Relaxed point defects in KLiMgSiTe4 (I-4)

Each is one defect in a periodic cell, named by the atoms that it adds and removes. Nearby atoms may have rearranged, and its site needn't be the most stable one. Unless it was free, the lattice is the bulk crystal's, which may come from another functional.

Te in place of one Li atom (K6Li5Mg6Si6Te25, charge +1), relaxed in r2SCAN:
48
Lattice="-7.4491 0 9.4496 -7.4491 0 -9.4496 -3.7245 -11.1736 -4.7248" pbc="T T T"
Te -12.64 -10.028 -11.241
Te -9.592 -5.034 -10.965
Te -9.681 -2.227 -8.205
Te -9.754 -9.617 -8.128
Li -7.496 -11.13 -7.12
Mg -11.142 -7.402 -7.066
Li -7.421 -3.7 -7.095
Li -14.914 -11.106 -7.021
Te -5.982 -8.892 -6.114
Te -13.417 -8.84 -6.149
Te -8.923 -5.938 -6.103
Te -5.885 -1.516 -6.069
Si -7.408 -0.004 -4.781
K -11.292 -11.13 -4.741
Si -14.885 -7.393 -4.726
Si -7.472 -7.449 -4.716
K -11.158 -3.687 -4.736
K -3.765 -3.818 -4.631
Te -8.976 -8.949 -3.375
Te -8.984 -1.376 -3.39
Te -16.134 -9.101 -3.292
Te -13.452 -5.89 -3.329
Te -6.177 -5.91 -3.17
Mg -14.825 -3.555 -2.513
Te -3.698 -7.627 -2.449
Li -11.185 -7.372 -2.411
Mg -7.593 -3.555 -2.232
Te -12.628 -9.649 -1.425
Te -12.591 -2.248 -1.42
Te -5.271 -2.207 -1.374
Te -9.664 -5.203 -1.35
K -7.327 -7.609 -0.127
Si -3.746 -3.737 -0.076
Si -11.15 -11.125 -0.042
K -14.919 -7.393 -0.044
Si -11.179 -3.752 0.022
Te -5.161 -5.252 1.321
Te -9.69 -9.663 1.38
Te -12.658 -5.226 1.406
Te -9.654 -2.315 1.408
Mg -3.968 -0.174 1.999
Li -7.443 -3.824 2.349
Mg -11.19 -7.462 2.352
Mg -10.991 -0.182 2.609
Te -6.02 -1.518 3.303
Te -8.996 -6.003 3.37
K -11.094 -11.146 4.558
Te -8.949 -1.416 6.033

Te in place of one Li atom (K6Li5Mg6Si6Te25, charge +3), relaxed in r2SCAN:
48
Lattice="-7.4491 0 9.4496 -7.4491 0 -9.4496 -3.7245 -11.1736 -4.7248" pbc="T T T"
Te -12.497 -9.594 -10.956
Si -10.963 -11.074 -9.535
Te -9.692 -2.415 -8.267
Te -9.612 -9.663 -7.983
Mg -11.166 -7.447 -7.123
Li -14.893 -11.123 -7.01
Li -7.449 -3.769 -7.014
Li -7.315 -11.161 -6.904
Te -5.916 -1.447 -6.257
Te -13.474 -8.823 -6.198
Te -8.859 -6.077 -6.161
Te -5.599 -8.759 -5.681
K -11.178 -3.818 -4.818
K -11.208 -10.989 -4.685
Si -14.886 -7.481 -4.648
Si -7.47 -7.432 -4.6
K -3.923 -3.614 -4.622
Te -9.062 -1.245 -3.708
Te -16.178 -9.136 -3.251
Te -8.825 -9.03 -3.253
Te -3.752 -7.415 -3.274
Te -13.486 -5.951 -3.273
Te -6.22 -5.793 -3.13
Li -11.142 -7.472 -2.48
Mg -14.912 -3.666 -2.516
Mg -7.789 -3.273 -2.158
Te -12.58 -2.323 -1.612
Te -2.449 -5.279 -1.476
Te -9.663 -5.227 -1.498
Te -12.632 -9.666 -1.381
Te -5.332 -2.172 -1.397
K -14.925 -7.388 -0.085
Si -11.174 -3.765 -0.124
K -14.724 -0.227 -0.059
Si -11.122 -11.17 -0.043
K -7.472 -7.543 -0.046
Si -3.977 -3.787 -0.04
Te -9.569 -2.319 1.172
Te -12.632 -5.184 1.343
Te -9.714 -9.718 1.439
Te -5.315 -5.278 1.439
Mg -11.161 -7.432 2.082
Mg -3.653 -0.169 2.237
Li -7.518 -3.731 2.513
Mg -10.901 -0.267 2.524
Te -5.946 -1.473 3.268
Te -9.26 -6.084 3.725
Te -8.953 -1.483 6.006

Te in place of one Li atom (K6Li5Mg6Si6Te25, charge -1), loosely relaxed in r2SCAN:
48
Lattice="-7.4491 0 9.4496 -7.4491 0 -9.4496 -3.7245 -11.1736 -4.7248" pbc="T T T"
Te -12.429 -9.768 -10.989
Te -10.776 -7.252 -10.624
Te -9.338 -4.764 -10.179
K -7.5 -7.647 -9.378
Te -9.646 -9.981 -7.898
Te -9.831 -1.845 -7.933
Mg -11.021 -7.409 -7.813
Li -7.65 -3.777 -7.375
Li -15.087 -10.827 -6.449
Te -13.135 -8.737 -6.412
Te -9.073 -6.017 -6.264
Te -6.007 -8.878 -6.182
Te -5.963 -1.63 -6.144
Si -14.773 -7.542 -4.94
Si -7.569 -7.408 -4.84
K -3.745 -3.869 -4.687
Si -7.385 -0.128 -4.705
K -11.229 -3.816 -4.638
Te -16.117 -9.412 -3.965
Te -9.014 -8.934 -3.437
Te -6.187 -5.905 -3.443
Te -9.031 -1.465 -3.348
Te -13.592 -6.089 -3.242
Mg -14.835 -3.68 -2.482
Mg -7.594 -3.711 -2.483
Li -11.206 -7.467 -2.399
Li -3.677 -0.109 -2.201
Mg -7.578 -10.926 -2.124
Te -12.722 -9.764 -1.476
Te -5.232 -2.367 -1.482
Te -12.625 -2.303 -1.461
Te -9.7 -5.266 -1.393
K -7.13 -7.316 -0.097
K -7.494 -0.052 -0.088
Si -11.21 -11.154 -0.035
Si -11.201 -3.807 -0.023
Si -3.827 -3.463 0.253
Te -9.706 -9.612 1.258
Te -12.678 -5.277 1.364
Te -9.717 -2.328 1.369
Te -5.188 -4.952 1.69
Mg -11.182 -7.466 2.335
Li -7.526 -3.686 2.415
Mg -11.177 -0.157 2.359
Te -8.921 -6.031 3.274
Te -5.995 -1.446 3.339
Te -8.938 -1.514 6.075
K -7.549 -0.049 9.221

Te in place of one Li atom (K6Li5Mg6Si6Te25, charge -3), loosely relaxed in r2SCAN:
48
Lattice="-7.4491 0 9.4496 -7.4491 0 -9.4496 -3.7245 -11.1736 -4.7248" pbc="T T T"
Te -12.759 -9.747 -10.792
Te -9.557 -5.098 -10.798
Te -9.684 -9.717 -8.176
Te -9.717 -2.118 -8.026
Mg -11.136 -7.425 -7.352
Li -7.459 -3.773 -7.184
Li -14.937 -11.087 -6.966
Te -6.304 -8.925 -6.394
Te -13.194 -8.899 -6.204
Te -9.099 -5.932 -6.191
Te -5.988 -1.555 -6.092
Si -7.662 -7.488 -4.818
Si -14.669 -7.398 -4.826
K -3.787 -10.872 -4.661
K -11.12 -3.63 -4.701
Si -7.518 -0.033 -4.742
K -3.664 -4.056 -4.645
Te -3.686 -7.479 -3.991
Te -9.081 -9.007 -3.376
Te -15.919 -8.996 -3.291
Te -13.323 -5.845 -3.35
Te -6.361 -5.991 -3.231
Te -8.952 -1.447 -3.211
Li -3.816 -0.089 -2.463
Mg -7.501 -11.117 -2.33
Li -11.216 -7.458 -2.32
Mg -7.526 -3.652 -2.346
Mg -14.851 -3.644 -2.315
Te -9.69 -5.159 -1.455
Te -12.721 -9.782 -1.427
Te -5.222 -2.272 -1.437
Te -12.709 -2.197 -1.232
K -14.866 -7.45 -0.095
K -7.497 -7.451 -0.025
Si -3.638 -3.661 -0.019
K -7.503 -0.099 0.041
Si -11.178 -11.118 0.097
Si -11.212 -3.808 0.072
Te -5.179 -5.152 1.296
Te -12.652 -5.332 1.499
Te -9.66 -2.372 1.483
Te -9.723 -9.617 1.556
Li -7.278 -3.646 2.429
Mg -11.109 -0.213 2.409
Mg -11.18 -7.457 2.761
Te -8.6 -5.97 3.059
Te -5.913 -1.412 3.419
Te -8.956 -1.529 6.117

Te in place of one Li atom (K6Li5Mg6Si6Te25, charge +2, atomic moments summing to 0.6 μB), relaxed in r2SCAN:
48
Lattice="-7.4491 0 9.4496 -7.4491 0 -9.4496 -3.7245 -11.1736 -4.7248" pbc="T T T"
Te -12.63 -9.833 -11.034
Si -11.045 -11.151 -9.509
Te -9.694 -2.306 -8.175
Te -9.677 -9.622 -8.096
Mg -11.15 -7.424 -7.086
Li -7.429 -3.748 -7.066
Li -14.899 -11.108 -7.042
Li -7.406 -11.093 -7.044
Te -13.427 -8.839 -6.171
Te -5.908 -1.468 -6.206
Te -8.902 -6.003 -6.112
Te -5.874 -8.89 -6.009
K -11.219 -11.056 -4.744
Si -7.46 -7.482 -4.693
Si -14.886 -7.411 -4.724
K -11.156 -3.754 -4.749
K -3.839 -3.74 -4.69
Te -8.992 -1.344 -3.502
Te -16.17 -9.105 -3.333
Te -8.905 -8.975 -3.297
Te -13.462 -5.94 -3.291
Te -6.193 -5.871 -3.184
Te -3.733 -7.475 -2.682
Mg -14.812 -3.589 -2.579
Li -11.169 -7.44 -2.448
Mg -7.679 -3.437 -2.123
Te -2.248 -5.097 -1.463
Te -12.587 -2.261 -1.491
Te -12.622 -9.677 -1.427
Te -9.69 -5.224 -1.434
Te -5.273 -2.192 -1.414
K -14.815 -0.084 -0.091
Si -11.156 -11.16 -0.035
K -7.458 -7.551 -0.026
K -14.859 -7.403 -0.032
Si -11.176 -3.757 -0.048
Si -3.849 -3.73 -0.035
Te -9.594 -2.306 1.261
Te -9.729 -9.708 1.425
Te -5.225 -5.268 1.354
Te -12.628 -5.197 1.4
Mg -3.87 -0.177 2.118
Mg -11.171 -7.448 2.309
Li -7.496 -3.815 2.421
Mg -10.957 -0.202 2.5
Te -6.002 -1.53 3.316
Te -9.041 -5.99 3.444
Te -8.977 -1.467 6.019

Te in place of one Li atom (K6Li5Mg6Si6Te25, charge -2, atomic moments summing to 0.5 μB), loosely relaxed in r2SCAN:
48
Lattice="-7.4491 0 9.4496 -7.4491 0 -9.4496 -3.7245 -11.1736 -4.7248" pbc="T T T"
Te -12.82 -9.769 -10.737
Te -9.487 -5.071 -10.746
Te -9.707 -9.738 -8.19
Te -9.758 -2.109 -8.007
Mg -11.148 -7.431 -7.375
Li -7.467 -3.76 -7.225
Li -14.919 -11.079 -6.984
Te -6.311 -8.93 -6.38
Te -13.198 -8.887 -6.205
Te -9.101 -5.949 -6.225
Te -6.001 -1.535 -6.099
Si -7.675 -7.484 -4.849
Si -14.665 -7.403 -4.825
K -11.107 -3.666 -4.723
Si -7.541 -0.047 -4.739
K -3.824 -10.873 -4.632
K -3.666 -4.037 -4.638
Te -3.702 -7.467 -3.939
Te -15.941 -9.033 -3.372
Te -9.077 -8.993 -3.402
Te -6.377 -5.958 -3.322
Te -13.328 -5.874 -3.332
Te -8.942 -1.481 -3.213
Li -3.822 -0.089 -2.486
Mg -7.537 -11.119 -2.322
Li -11.205 -7.454 -2.307
Mg -7.526 -3.674 -2.324
Mg -14.803 -3.639 -2.303
Te -5.2 -2.29 -1.464
Te -12.678 -9.791 -1.387
Te -9.722 -5.14 -1.401
Te -12.677 -2.182 -1.198
K -14.87 -7.472 -0.091
K -7.498 -7.427 -0.036
Si -3.625 -3.656 -0.027
K -7.505 -0.096 -0.015
Si -11.165 -11.13 0.108
Si -11.204 -3.781 0.101
Te -5.17 -5.148 1.257
Te -9.738 -9.62 1.53
Te -12.621 -5.318 1.484
Te -9.656 -2.36 1.491
Li -7.267 -3.657 2.41
Mg -11.11 -0.18 2.424
Mg -11.174 -7.456 2.806
Te -8.586 -5.967 3.087
Te -5.928 -1.433 3.452
Te -8.921 -1.522 6.123

Te in place of one Mg atom (K6Li6Mg5Si6Te25, charge +2), relaxed in r2SCAN:
48
Lattice="-7.4491 0 9.4496 -7.4491 0 -9.4496 -3.7245 -11.1736 -4.7248" pbc="T T T"
Te -9.583 -5.201 -10.978
Si -11.4 -11.094 -9.363
Te -9.885 -9.494 -8.038
Te -9.618 -2.171 -8.014
Li -7.075 -3.294 -7.294
Te -11.139 -7.44 -6.461
Te -13.668 -9.069 -6.319
Te -6.02 -8.957 -6.255
Te -8.636 -5.795 -6.307
Te -5.766 -1.192 -5.649
Si -14.938 -7.468 -4.834
Si -7.404 -7.441 -4.825
K -11.036 -3.682 -4.747
Te -9.015 -8.876 -3.531
Te -13.328 -6.033 -3.54
Te -16.389 -8.902 -3.377
Te -5.958 -6.027 -3.34
Te -8.91 -1.496 -3.162
Li -11.422 -0.263 -2.582
Mg -7.583 -11.153 -2.501
Mg -14.792 -3.784 -2.536
Mg -14.901 -11.069 -2.4
Mg -7.416 -3.812 -2.4
Li -3.725 -7.48 -2.289
Li -11.156 -7.435 -2.27
Li -3.674 -0.263 -2.155
Te -12.633 -9.708 -1.47
Te -5.339 -9.733 -1.465
Te -9.703 -5.151 -1.448
Te -12.776 -2.317 -1.291
Te -5.351 -2.487 -0.961
K -14.837 -7.452 -0.084
K -7.502 -7.422 -0.032
Si -3.446 -3.799 0.044
Si -11.177 -3.741 0.016
K -7.615 -0.03 0.062
Te -9.753 -9.69 1.352
Te -4.955 -5.379 1.397
Te -12.628 -5.241 1.395
Te -9.83 -2.22 1.48
Mg -11.19 -7.48 2.35
Li -7.583 -3.582 2.484
Te -8.932 -5.985 3.21
Te -5.931 -1.479 3.363
K -11.186 -11.082 4.6
K -11.148 -3.819 4.679
Si -7.484 -0.015 4.698
Te -8.9 -1.572 6.07

Te in place of one Mg atom (K6Li6Mg5Si6Te25, charge +1, atomic moments summing to 0.6 μB), relaxed in r2SCAN:
48
Lattice="-7.4491 0 9.4496 -7.4491 0 -9.4496 -3.7245 -11.1736 -4.7248" pbc="T T T"
Te -12.686 -9.705 -10.82
Te -9.682 -5.203 -10.836
Te -9.656 -9.756 -8.018
Te -9.666 -2.166 -8.024
Li -7.203 -3.456 -7.346
Te -11.15 -7.416 -6.73
Te -13.67 -9.043 -6.301
Te -8.643 -5.806 -6.261
Te -5.972 -8.94 -6.189
Te -5.869 -1.389 -5.962
Si -14.943 -7.465 -4.795
Si -7.399 -7.441 -4.781
K -11.271 -11.129 -4.71
K -11.089 -3.749 -4.718
Si -7.514 -0.002 -4.675
Te -16.392 -8.933 -3.366
Te -8.939 -8.894 -3.433
Te -13.421 -6.008 -3.429
Te -5.951 -5.999 -3.326
Te -8.899 -1.513 -3.245
Li -11.369 -0.227 -2.582
Mg -14.91 -11.127 -2.391
Mg -7.482 -11.114 -2.405
Mg -14.893 -3.796 -2.432
Mg -7.427 -3.782 -2.391
Li -3.719 -7.474 -2.314
Li -11.169 -7.446 -2.341
Li -3.677 -0.187 -2.21
Te -12.665 -9.719 -1.45
Te -9.678 -5.183 -1.446
Te -12.747 -2.336 -1.358
Te -5.3 -2.345 -1.19
K -14.875 -7.461 -0.047
K -7.436 -7.399 0.008
Si -11.158 -3.748 -0.016
Si -3.624 -3.724 0.067
Te -9.739 -9.685 1.355
Te -12.609 -5.245 1.368
Te -9.772 -2.205 1.393
Te -5.166 -5.122 1.543
Mg -11.179 -7.473 2.348
Li -7.589 -3.572 2.528
Te -8.959 -5.979 3.264
Te -5.92 -1.444 3.347
K -11.167 -11.134 4.648
K -11.168 -3.778 4.719
Si -7.474 -0.005 4.698
Te -8.902 -1.551 6.08

Te in place of one Si atom (K6Li6Mg6Si5Te25, charge +2), loosely relaxed in r2SCAN:
48
Lattice="-7.4491 0 9.4496 -7.4491 0 -9.4496 -3.7245 -11.1736 -4.7248" pbc="T T T"
Te -9.66 -5.125 -10.849
Te -9.707 -9.481 -8.018
Te -9.613 -2.256 -7.869
Li -7.337 -11.079 -7.357
Mg -11.326 -7.31 -7.121
Li -7.319 -3.805 -7.06
Te -13.393 -8.942 -6.189
Te -6.019 -8.906 -6.174
Te -8.983 -5.989 -6.171
Te -5.691 -1.445 -6.157
K -11.254 -3.729 -4.951
Si -7.522 -7.478 -4.764
Si -14.901 -7.429 -4.843
K -3.804 -11.129 -4.739
K -3.707 -3.851 -4.616
Te -7.588 -0.12 -4.62
Te -13.437 -5.913 -3.473
Te -16.385 -8.87 -3.418
Te -8.981 -8.922 -3.345
Te -5.948 -6.12 -3.318
Te -8.93 -2.47 -2.83
Li -11.272 -7.472 -2.61
Mg -14.83 -10.923 -2.395
Mg -14.908 -3.721 -2.438
Li -3.627 -7.403 -2.301
Li -11.217 -0.16 -2.224
Mg -6.827 -4.037 -1.712
Te -5.292 -9.594 -1.545
Te -9.723 -4.853 -1.486
Te -12.614 -9.601 -1.365
Te -12.818 -2.258 -1.282
Te -4.984 -2.028 -1.349
K -14.902 -7.384 -0.166
Si -11.144 -11.162 -0.033
K -7.606 -7.484 -0.042
Si -3.592 -3.598 0.022
Si -11.314 -3.638 0.124
K -7.544 -0.093 0.127
Te -5.316 -5.105 1.139
Te -12.628 -5.354 1.336
Te -9.685 -9.757 1.437
Te -9.89 -2.207 1.603
Mg -3.777 -0.009 2.214
Mg -11.154 -7.544 2.377
Li -7.491 -3.661 2.519
Te -8.936 -5.99 3.19
Te -5.971 -1.43 3.24
Te -8.899 -1.518 5.997

Te in place of one Si atom (K6Li6Mg6Si5Te25, charge +1, atomic moments summing to 0.6 μB), loosely relaxed in r2SCAN:
48
Lattice="-7.4491 0 9.4496 -7.4491 0 -9.4496 -3.7245 -11.1736 -4.7248" pbc="T T T"
Te -9.662 -5.167 -10.831
Te -9.72 -2.212 -8.019
Te -9.559 -9.536 -7.858
Li -7.428 -3.769 -7.21
Mg -11.197 -7.354 -7
Te -5.753 -1.605 -6.276
Te -13.399 -8.912 -6.154
Te -5.982 -8.897 -6.162
Te -8.919 -5.929 -6.126
K -11.248 -3.745 -4.831
Si -14.893 -7.459 -4.744
Si -7.459 -7.433 -4.747
Te -7.477 0 -4.725
K -3.682 -3.798 -4.644
Te -8.965 -8.898 -3.376
Te -16.342 -8.967 -3.347
Te -13.444 -5.964 -3.342
Te -5.957 -5.987 -3.337
Te -9.036 -1.737 -3.124
Mg -7.546 -11.162 -2.477
Mg -14.785 -11.132 -2.424
Li -11.209 -7.44 -2.364
Li -3.629 -7.395 -2.401
Mg -14.89 -3.731 -2.375
Li -3.629 -0.052 -2.338
Li -11.237 -0.026 -2.265
Mg -7.351 -3.833 -2.23
Te -5.412 -9.495 -1.598
Te -12.65 -9.678 -1.37
Te -9.702 -5.212 -1.395
Te -5.19 -2.254 -1.402
Te -12.703 -2.28 -1.339
K -14.873 -7.419 -0.073
Si -11.181 -3.747 0.018
Si -3.707 -3.711 0.014
K -7.477 -0.027 0.047
K -7.56 -7.4 0.067
Te -9.713 -9.702 1.408
Te -12.619 -5.276 1.378
Te -5.214 -5.215 1.351
Te -9.709 -2.282 1.426
Mg -11.159 -7.482 2.359
Li -7.444 -3.739 2.429
Te -8.948 -6.009 3.316
Te -5.979 -1.447 3.289
K -11.21 -11.142 4.674
Si -7.443 0.001 4.719
Te -8.899 -1.521 6.078

K in place of one Te atom (K7Li6Mg6Si6Te23, charge +1), relaxed in r2SCAN:
48
Lattice="-7.4491 0 9.4496 -7.4491 0 -9.4496 -3.7245 -11.1736 -4.7248" pbc="T T T"
Te -12.562 -9.645 -10.921
Te -9.575 -5.181 -10.878
Si -11.061 -11.133 -9.509
K -7.246 -7.228 -9.142
Te -9.585 -9.622 -8.137
Te -9.716 -2.217 -8.056
Mg -11.122 -7.467 -7.052
Li -7.4 -11.104 -6.984
Li -7.448 -3.615 -6.951
Te -13.382 -8.893 -6.361
Te -5.797 -1.257 -6.338
Te -5.89 -8.831 -6.083
Te -8.948 -5.955 -6.089
K -11.173 -11.106 -4.929
K -18.589 -11.172 -4.754
Si -15.122 -7.758 -4.825
Si -7.478 -7.453 -4.7
K -3.749 -4.037 -4.69
K -11.274 -3.766 -4.671
Te -8.821 -1.524 -3.515
Te -8.93 -8.99 -3.362
Te -13.603 -6.121 -3.42
Te -6.109 -5.926 -3.264
Li -11.234 -7.383 -2.629
Mg -14.852 -3.78 -2.595
Mg -7.42 -11.152 -2.379
Li -11.049 -0.023 -2.438
Mg -7.513 -3.708 -2.296
K -16.608 -8.848 -2.213
Te -12.714 -9.609 -1.474
Te -9.785 -5.198 -1.507
Te -5.165 -2.28 -1.498
Te -12.695 -2.243 -1.507
Li -4.527 -6.789 -1.19
Si -11.19 -11.096 -0.095
Si -11.196 -3.697 -0.079
Si -3.665 -3.707 -0.07
K -7.662 -7.528 0.032
Te -9.517 -2.282 1.15
Te -5.138 -5.321 1.197
Te -9.816 -9.746 1.489
Te -12.596 -5.018 1.516
Li -7.426 -3.816 2.25
Mg -11.145 -7.337 2.307
Te -8.881 -6.009 3.16
Te -5.973 -1.407 3.256
Mg -10.463 -0.801 3.292
Te -9.069 -1.504 5.819

K in place of one Te atom (K7Li6Mg6Si6Te23, charge +3), relaxed in r2SCAN:
48
Lattice="-7.4491 0 9.4496 -7.4491 0 -9.4496 -3.7245 -11.1736 -4.7248" pbc="T T T"
Te -12.541 -9.655 -10.997
Te -9.578 -5.21 -10.845
Si -11.06 -11.114 -9.562
K -7.306 -7.208 -8.988
Te -9.573 -9.62 -8.204
Te -9.754 -2.331 -7.927
Mg -11.005 -7.46 -7.118
Li -7.486 -11.111 -6.934
Li -7.407 -3.661 -6.942
Te -13.419 -8.911 -6.373
Te -5.801 -1.237 -6.381
Te -5.943 -8.893 -6.056
Te -8.958 -5.936 -6.01
Si -14.508 -7.014 -5.343
K -11.15 -11.141 -4.903
Si -7.484 -7.471 -4.671
K -11.195 -3.677 -4.623
K -3.892 -3.901 -4.538
Te -8.93 -9.051 -3.382
Te -8.796 -1.435 -3.446
Te -13.547 -6.059 -3.341
Te -6.129 -5.955 -3.221
Li -11.098 -7.48 -2.564
Li -11.22 -0.207 -2.582
K -16.525 -8.765 -2.549
Mg -14.968 -3.648 -2.516
Mg -7.529 -3.708 -2.286
Te -9.802 -5.197 -1.49
Te -12.716 -9.576 -1.412
Te -12.744 -2.3 -1.404
Te -5.18 -2.312 -1.42
Li -4.506 -6.872 -1.227
K -7.688 -7.583 -0.161
Si -11.19 -11.11 -0.087
Si -11.182 -3.73 -0.015
Si -3.677 -3.748 -0.017
K -0.147 -0.143 -0.031
Te -5.162 -5.416 1.179
Te -9.516 -2.273 1.174
Te -9.768 -9.785 1.485
Te -12.501 -5.082 1.631
Mg -11.262 -7.541 2.183
Li -7.38 -3.756 2.167
Mg -3.688 -0.012 2.342
Te -9.065 -5.975 3.266
Te -5.975 -1.43 3.287
Mg -10.484 -0.78 3.309
Te -9.096 -1.457 5.86

K in place of one Te atom (K7Li6Mg6Si6Te23, charge +2, atomic moments summing to 0.5 μB), relaxed in r2SCAN:
48
Lattice="-7.4491 0 9.4496 -7.4491 0 -9.4496 -3.7245 -11.1736 -4.7248" pbc="T T T"
Te -12.542 -9.646 -10.958
Te -9.574 -5.196 -10.859
Si -11.062 -11.129 -9.533
K -7.286 -7.244 -9.052
Te -9.597 -9.626 -8.15
Te -9.74 -2.269 -8.012
Mg -11.083 -7.459 -7.072
Li -7.43 -11.108 -6.96
Li -7.438 -3.627 -6.948
Te -5.795 -1.243 -6.362
Te -13.383 -8.925 -6.34
Te -5.913 -8.853 -6.064
Te -8.957 -5.949 -6.055
Si -14.854 -7.43 -4.997
K -11.147 -11.144 -4.899
Si -7.485 -7.457 -4.683
K -11.248 -3.724 -4.682
K -3.824 -3.983 -4.637
Te -8.817 -1.5 -3.506
Te -8.929 -9.016 -3.367
Te -13.56 -6.073 -3.34
Te -6.119 -5.94 -3.242
Li -11.174 -7.44 -2.587
Mg -14.912 -3.705 -2.543
Li -11.102 -0.073 -2.497
Mg -7.407 -11.159 -2.382
K -16.538 -8.825 -2.363
Mg -7.525 -3.711 -2.3
Te -9.801 -5.2 -1.515
Te -12.703 -2.258 -1.489
Te -5.169 -2.3 -1.483
Te -12.725 -9.598 -1.441
Li -4.516 -6.823 -1.2
Si -11.188 -11.099 -0.092
K -7.674 -7.542 -0.056
Si -11.196 -3.713 -0.067
Si -3.679 -3.732 -0.055
K -0.055 -0.079 -0.046
Te -5.157 -5.363 1.191
Te -9.518 -2.295 1.156
Te -9.803 -9.751 1.49
Te -12.578 -5.046 1.536
Li -7.384 -3.785 2.22
Mg -11.202 -7.408 2.269
Te -8.954 -5.969 3.172
Te -5.974 -1.408 3.259
Mg -10.463 -0.807 3.298
Te -9.076 -1.485 5.837

Li in place of one Te atom (K6Li7Mg6Si6Te23, charge +1), relaxed in r2SCAN:
48
Lattice="-7.4491 0 9.4496 -7.4491 0 -9.4496 -3.7245 -11.1736 -4.7248" pbc="T T T"
Te -12.463 -9.591 -11.112
Te -9.619 -5.124 -10.962
Si -11.03 -11.053 -9.622
Te -9.663 -9.512 -8.213
Te -9.732 -2.243 -8.06
Li -7.487 -11.054 -7.089
Mg -11.274 -7.481 -6.966
Li -7.451 -3.661 -7.034
Te -5.711 -1.044 -6.511
Te -5.979 -8.838 -6.159
Te -9.014 -5.971 -6.136
Te -13.477 -8.942 -6.035
K -11.165 -11.155 -4.819
K -3.783 -3.931 -4.767
Si -7.505 -7.424 -4.747
K -11.242 -3.729 -4.676
Si -15.168 -7.785 -4.404
Te -8.777 -1.476 -3.638
Te -8.919 -8.963 -3.368
Te -13.549 -6.037 -3.335
Te -6.099 -5.894 -3.346
Li -11.188 -7.356 -2.625
Li -16.721 -9.342 -2.537
Mg -14.845 -3.714 -2.54
Mg -7.396 -11.132 -2.441
Mg -7.496 -3.674 -2.352
Li -11.015 -0.015 -2.402
Te -12.627 -9.576 -1.469
Te -9.737 -5.174 -1.518
Te -12.642 -2.219 -1.46
Te -5.185 -2.238 -1.512
Li -4.417 -6.821 -1.318
Si -11.126 -11.078 -0.098
Si -11.165 -3.722 -0.053
Si -3.686 -3.699 -0.108
K -7.633 -7.537 0.015
K -14.756 -7.225 0.083
Te -5.174 -5.337 1.138
Te -9.45 -2.412 1.25
Te -9.764 -9.742 1.508
Te -12.597 -5.09 1.474
Mg -11.176 -7.394 2.371
Li -7.418 -4.003 2.431
Te -5.931 -1.407 3.246
Mg -10.374 -0.732 3.25
Te -8.951 -6.163 3.446
Te -9.036 -1.457 5.82
K -7.534 -0.036 9.268

Li in place of one Te atom (K6Li7Mg6Si6Te23, charge +3), relaxed in r2SCAN:
48
Lattice="-7.4491 0 9.4496 -7.4491 0 -9.4496 -3.7245 -11.1736 -4.7248" pbc="T T T"
K -11.067 -10.957 -14.015
Te -12.598 -9.702 -10.908
Te -9.578 -5.159 -10.939
Li -8.346 -9.911 -10.561
Si -11.087 -11.142 -9.514
K -7.373 -7.071 -9.047
Te -9.608 -9.611 -8.138
Te -9.725 -2.201 -8.088
Mg -11.051 -7.383 -7.115
Li -7.461 -3.596 -7.015
Li -7.465 -11.146 -6.891
Te -13.458 -8.854 -6.405
Te -5.738 -1.215 -6.337
Te -5.972 -8.858 -6.11
Te -8.967 -5.886 -6.042
Si -14.585 -6.995 -5.33
K -11.189 -11.096 -4.974
K -11.228 -3.578 -4.779
Si -7.511 -7.447 -4.707
K -3.937 -3.968 -4.476
Te -8.969 -9.036 -3.438
Te -13.515 -5.954 -3.436
Te -8.813 -1.477 -3.425
Te -6.164 -6 -3.188
Li -11.205 -7.524 -2.658
Li -11.235 -0.134 -2.622
Mg -14.954 -3.599 -2.532
Mg -7.448 -11.159 -2.422
Mg -7.57 -3.754 -2.25
Te -9.918 -5.238 -1.637
Te -12.914 -9.626 -1.505
Te -5.23 -2.295 -1.462
Li -4.336 -6.98 -1.356
Te -12.777 -2.202 -1.418
K -7.697 -7.515 -0.196
Si -11.282 -11.074 -0.146
Si -11.227 -3.739 -0.136
Si -3.653 -3.697 -0.106
Te -9.418 -2.379 0.957
Te -5.127 -5.374 1.094
Te -9.843 -9.723 1.374
Te -12.528 -5.006 1.59
Li -7.338 -3.822 2.138
Mg -11.296 -7.47 2.173
Te -9.082 -5.917 3.192
Te -6.084 -1.363 3.168
Mg -10.282 -1.072 3.175
Te -9.122 -1.47 5.81

Li in place of one Te atom (K6Li7Mg6Si6Te23, charge -1), relaxed in r2SCAN:
48
Lattice="-7.4491 0 9.4496 -7.4491 0 -9.4496 -3.7245 -11.1736 -4.7248" pbc="T T T"
Li -9.645 -8.514 -12.189
Te -12.357 -9.529 -11.144
Te -9.618 -5.28 -10.93
Si -11.047 -11.127 -9.619
Te -9.689 -9.655 -8.088
Te -9.676 -2.349 -8.032
Li -7.402 -3.74 -6.958
Mg -11.274 -7.616 -6.89
Te -5.841 -1.401 -6.289
Te -5.892 -8.887 -6.117
Te -8.989 -6.084 -6.125
Te -13.494 -9.051 -5.861
Si -7.426 -7.466 -4.708
K -11.212 -3.849 -4.642
Si -15.209 -7.677 -4.448
Te -8.928 -1.415 -3.606
Te -5.999 -5.815 -3.44
Te -8.807 -8.98 -3.247
Te -13.489 -6.104 -3.243
Mg -14.861 -10.858 -2.913
Mg -7.481 -3.606 -2.504
Li -3.639 -0.013 -2.478
Mg -14.79 -3.806 -2.419
Li -11.203 -7.493 -2.321
Li -11.095 -0.004 -2.337
Te -9.611 -5.156 -1.454
Te -12.576 -2.284 -1.491
Te -5.181 -2.289 -1.465
Te -12.652 -9.78 -1.393
Li -4.575 -6.73 -1.213
Si -3.695 -3.809 -0.055
K -14.865 -0.128 -0.083
Si -11.089 -3.697 -0.028
K -7.615 -7.582 0.1
K -14.753 -7.457 0.111
K -7.346 -0.042 0.078
Te -5.167 -5.433 1.286
Te -12.597 -5.181 1.348
Te -9.681 -2.194 1.401
Te -9.724 -9.749 1.58
Li -7.459 -3.751 2.329
Mg -11.115 -7.369 2.364
Mg -3.554 -0.02 2.365
Te -8.865 -6.007 3.224
Te -5.811 -1.473 3.319
K -11.082 -3.705 4.538
Si -7.374 -0.039 4.733
Te -8.836 -1.602 6.088
